Relaxed surfaces of Y5Sn3 (P63/mcm)

Miller indices refer to the conventional cell with roughly a = 8.9 Å, c = 6.6 Å. A slab's termination, or an adsorbate's site, needn't be the most stable one. Unless it was free, the lattice is the bulk crystal's, which may come from another functional.

A (0001) slab (12 Sn and 20 Y atoms, net moment 5.2 μB), relaxed in r2SCAN:
32
Lattice="8.9566 0 0 -4.4783 7.7566 0 0 0 28.4889" pbc="T T F"
Y 4.478 2.586 7.755
Sn 5.409 0.063 9.191
Sn 1.828 3.041 9.191
Sn 6.198 4.653 9.191
Y -1.065 1.88 9.539
Y 3.382 5.895 9.539
Y -2.318 7.738 9.539
Y 0 5.171 10.715
Y 4.478 2.586 10.997
Y 6.776 0.008 12.647
Y 1.098 1.884 12.647
Sn -1.746 3.065 12.586
Sn 2.697 4.713 12.586
Y 5.561 5.864 12.647
Sn -0.951 7.736 12.586
Y 0 5.171 14.183
Y 4.478 2.586 14.306
Y -1.083 1.893 15.842
Y 3.381 5.872 15.842
Y -2.298 7.748 15.842
Sn 5.43 0.021 15.902
Sn 1.781 3.044 15.902
Sn 6.224 4.692 15.902
Y 0 5.171 17.492
Y 4.478 2.586 17.774
Y 6.796 0.018 18.95
Y 1.096 1.862 18.95
Y 5.543 5.876 18.95
Sn -1.719 3.103 19.298
Sn 2.65 4.716 19.298
Sn -0.931 7.694 19.298
Y 0 5.171 20.734

A (0001) slab (12 Sn and 20 Y atoms, net moment 3.9 μB), relaxed in r2SCAN with the first 16 atoms held:
32
Lattice="8.9566 0 0 -4.4783 7.7566 0 0 0 26.8403" pbc="T T F"
Y 2.15 0 10.947
Sn 5.427 0 10.947
Y -1.075 1.862 10.947
Sn 1.765 3.057 10.947
Sn -2.713 4.7 10.947
Y 3.403 5.895 10.947
Y 4.478 2.586 12.596
Y 0 5.171 12.596
Sn 3.53 0 14.244
Y 6.807 0 14.244
Y 1.075 1.862 14.244
Sn -1.765 3.057 14.244
Sn 2.713 4.7 14.244
Y -3.403 5.895 14.244
Y 4.478 2.586 15.893
Y 0 5.171 15.893
Sn 3.441 0 7.74
Sn -1.72 2.98 7.74
Sn 2.758 4.777 7.74
Y 6.657 0 7.843
Y 1.15 1.991 7.843
Y -3.329 5.765 7.843
Y 4.478 2.586 9.117
Y 0 5.171 9.117
Y 2.154 0 17.37
Y -1.077 1.866 17.37
Y 3.401 5.891 17.37
Sn 5.384 0 17.71
Sn 1.786 3.094 17.71
Sn -2.692 4.663 17.71
Y 4.478 2.586 19.19
Y 0 5.171 19.19

A (10-12) slab (24 Sn and 40 Y atoms, net moment 11.5 μB), relaxed in r2SCAN:
64
Lattice="8.9566 0 0 0 16.8567 0 0 0 26.795" pbc="T T F"
Sn 1.625 5.958 7.74
Sn 2.853 14.386 7.74
Y 4.367 0.087 8.247
Y 0.111 8.516 8.247
Y 7.887 4.881 8.439
Y 5.548 13.309 8.439
Sn 5.374 3.117 8.756
Sn 8.06 11.545 8.756
Y 2.159 3.303 9.097
Y 4.36 6.152 9.133
Y 2.32 11.732 9.097
Y 0.118 14.581 9.133
Y 7.861 1.574 9.847
Y 5.573 10.002 9.847
Sn 1.757 0.393 10.025
Sn 2.721 8.822 10.025
Sn 7.123 7.285 10.436
Sn 6.312 15.713 10.436
Y 1.064 6.249 11.162
Y 3.414 14.677 11.162
Y 4.489 1.454 11.353
Y 8.946 9.882 11.353
Sn 3.52 4.515 11.872
Y 6.744 4.531 11.934
Sn 0.958 12.943 11.872
Y 6.691 12.959 11.934
Y 4.5 7.523 12.332
Y 8.935 15.952 12.332
Y 1.082 2.8 12.665
Y 3.396 11.228 12.665
Sn 7.185 1.708 13.107
Sn 6.25 10.137 13.107
Sn 2.706 0.182 13.688
Sn 1.772 8.611 13.688
Y 7.874 7.519 14.13
Y 5.561 15.948 14.13
Y 4.456 2.796 14.463
Y 0.022 11.224 14.463
Y 2.213 5.788 14.861
Sn 5.437 5.805 14.923
Y 2.265 14.217 14.861
Sn 7.998 14.233 14.923
Y 0.01 0.437 15.442
Y 4.468 8.866 15.442
Y 7.893 4.07 15.633
Y 5.542 12.499 15.633
Sn 1.833 3.034 16.359
Sn 2.645 11.463 16.359
Sn 6.235 1.497 16.77
Sn 7.2 9.926 16.77
Y 3.383 0.317 16.948
Y 1.095 8.745 16.948
Y 4.597 4.167 17.662
Y 6.798 7.016 17.698
Y 8.838 12.595 17.662
Y 6.637 15.444 17.698
Sn 3.582 7.202 18.039
Sn 0.896 15.63 18.039
Y 1.07 5.439 18.356
Y 3.408 13.867 18.356
Y 8.846 1.803 18.548
Y 4.589 10.232 18.548
Sn 7.331 4.361 19.055
Sn 6.103 12.789 19.055

A (11-22) slab (24 Sn and 40 Y atoms, net moment 14.5 μB), relaxed in r2SCAN:
64
Lattice="11.1224 0 0 0 15.5132 0 0 0 24.7958" pbc="T T F"
Sn 7.968 0 7.896
Y 2.235 1.876 8.144
Sn 6.918 4.755 8.094
Sn 6.918 10.758 8.094
Y 2.235 13.637 8.144
Y 9.266 2.786 8.284
Y 3.825 5.11 8.304
Y 3.825 10.404 8.304
Y 9.266 12.727 8.284
Sn 0.74 4.656 8.625
Y 6.878 7.757 8.577
Sn 0.74 10.858 8.625
Y 1.071 7.757 8.715
Sn 10.977 0 8.927
Y 5.844 1.891 9.164
Y 5.844 13.622 9.164
Sn 4.042 7.757 10.07
Y 9.581 5.825 10.423
Y 9.581 9.689 10.423
Sn 3.491 3.052 10.842
Sn 3.491 12.462 10.842
Y 0.28 2.508 11.015
Y 5.848 5.193 11.041
Y 5.848 10.32 11.041
Y 0.28 13.005 11.015
Y 8.527 0 11.131
Y 3.257 0 11.17
Sn 8.253 3.067 11.376
Sn 8.253 12.446 11.376
Y 2.158 5.845 11.699
Y 2.158 9.668 11.699
Sn 7.625 7.757 11.826
Sn 0.498 0 12.969
Y 5.965 1.912 13.097
Y 5.965 13.601 13.097
Sn 10.992 4.689 13.419
Sn 10.992 10.824 13.419
Y 4.866 7.757 13.626
Y 10.719 7.757 13.665
Y 2.275 2.564 13.755
Y 7.843 5.249 13.781
Y 7.843 10.264 13.781
Y 2.275 12.949 13.755
Sn 4.632 4.705 13.954
Sn 4.632 10.808 13.954
Y 9.665 1.932 14.373
Y 9.665 13.581 14.373
Sn 4.081 0 14.726
Y 2.279 5.866 15.632
Y 2.279 9.648 15.632
Sn 8.268 7.757 15.869
Y 7.052 0 16.08
Y 1.245 0 16.219
Sn 7.383 3.101 16.171
Sn 7.383 12.412 16.171
Y 4.298 2.647 16.492
Y 9.98 4.971 16.512
Y 9.98 10.542 16.512
Y 4.298 12.866 16.492
Sn 1.206 3.002 16.702
Y 5.889 5.881 16.651
Y 5.889 9.632 16.651
Sn 1.206 12.512 16.702
Sn 0.155 7.757 16.9

A (10-10) slab (12 Sn and 20 Y atoms, net moment 6.7 μB), relaxed in r2SCAN with the first 12 atoms held:
32
Lattice="6.5944 0 0 0 8.9566 0 0 0 28.9516" pbc="T T F"
Y 4.946 3.403 11.683
Y 1.649 5.553 11.683
Sn 4.946 0.949 13.545
Y 1.649 2.329 13.545
Y 4.946 6.628 13.545
Sn 1.649 8.008 13.545
Y 4.946 3.403 15.407
Y 1.649 5.553 15.407
Y 0 0 16.131
Y 3.297 0 16.131
Sn 1.649 2.713 16.602
Sn 4.946 6.243 16.602
Y 1.649 1.236 7.888
Y 4.946 7.72 7.888
Sn 4.946 1.747 8.538
Y 0 4.478 8.483
Y 3.297 4.478 8.483
Sn 1.649 7.209 8.538
Sn 1.649 2.732 10.555
Sn 4.946 6.224 10.555
Y 0 0 10.894
Y 3.297 0 10.894
Sn 4.946 1.754 18.274
Sn 1.649 7.203 18.274
Y 0 4.478 18.723
Y 3.297 4.478 18.723
Y 1.649 1.085 19.407
Y 4.946 7.871 19.407
Y 4.946 2.472 21.29
Sn 1.649 3.413 21.263
Sn 4.946 5.544 21.263
Y 1.649 6.485 21.29
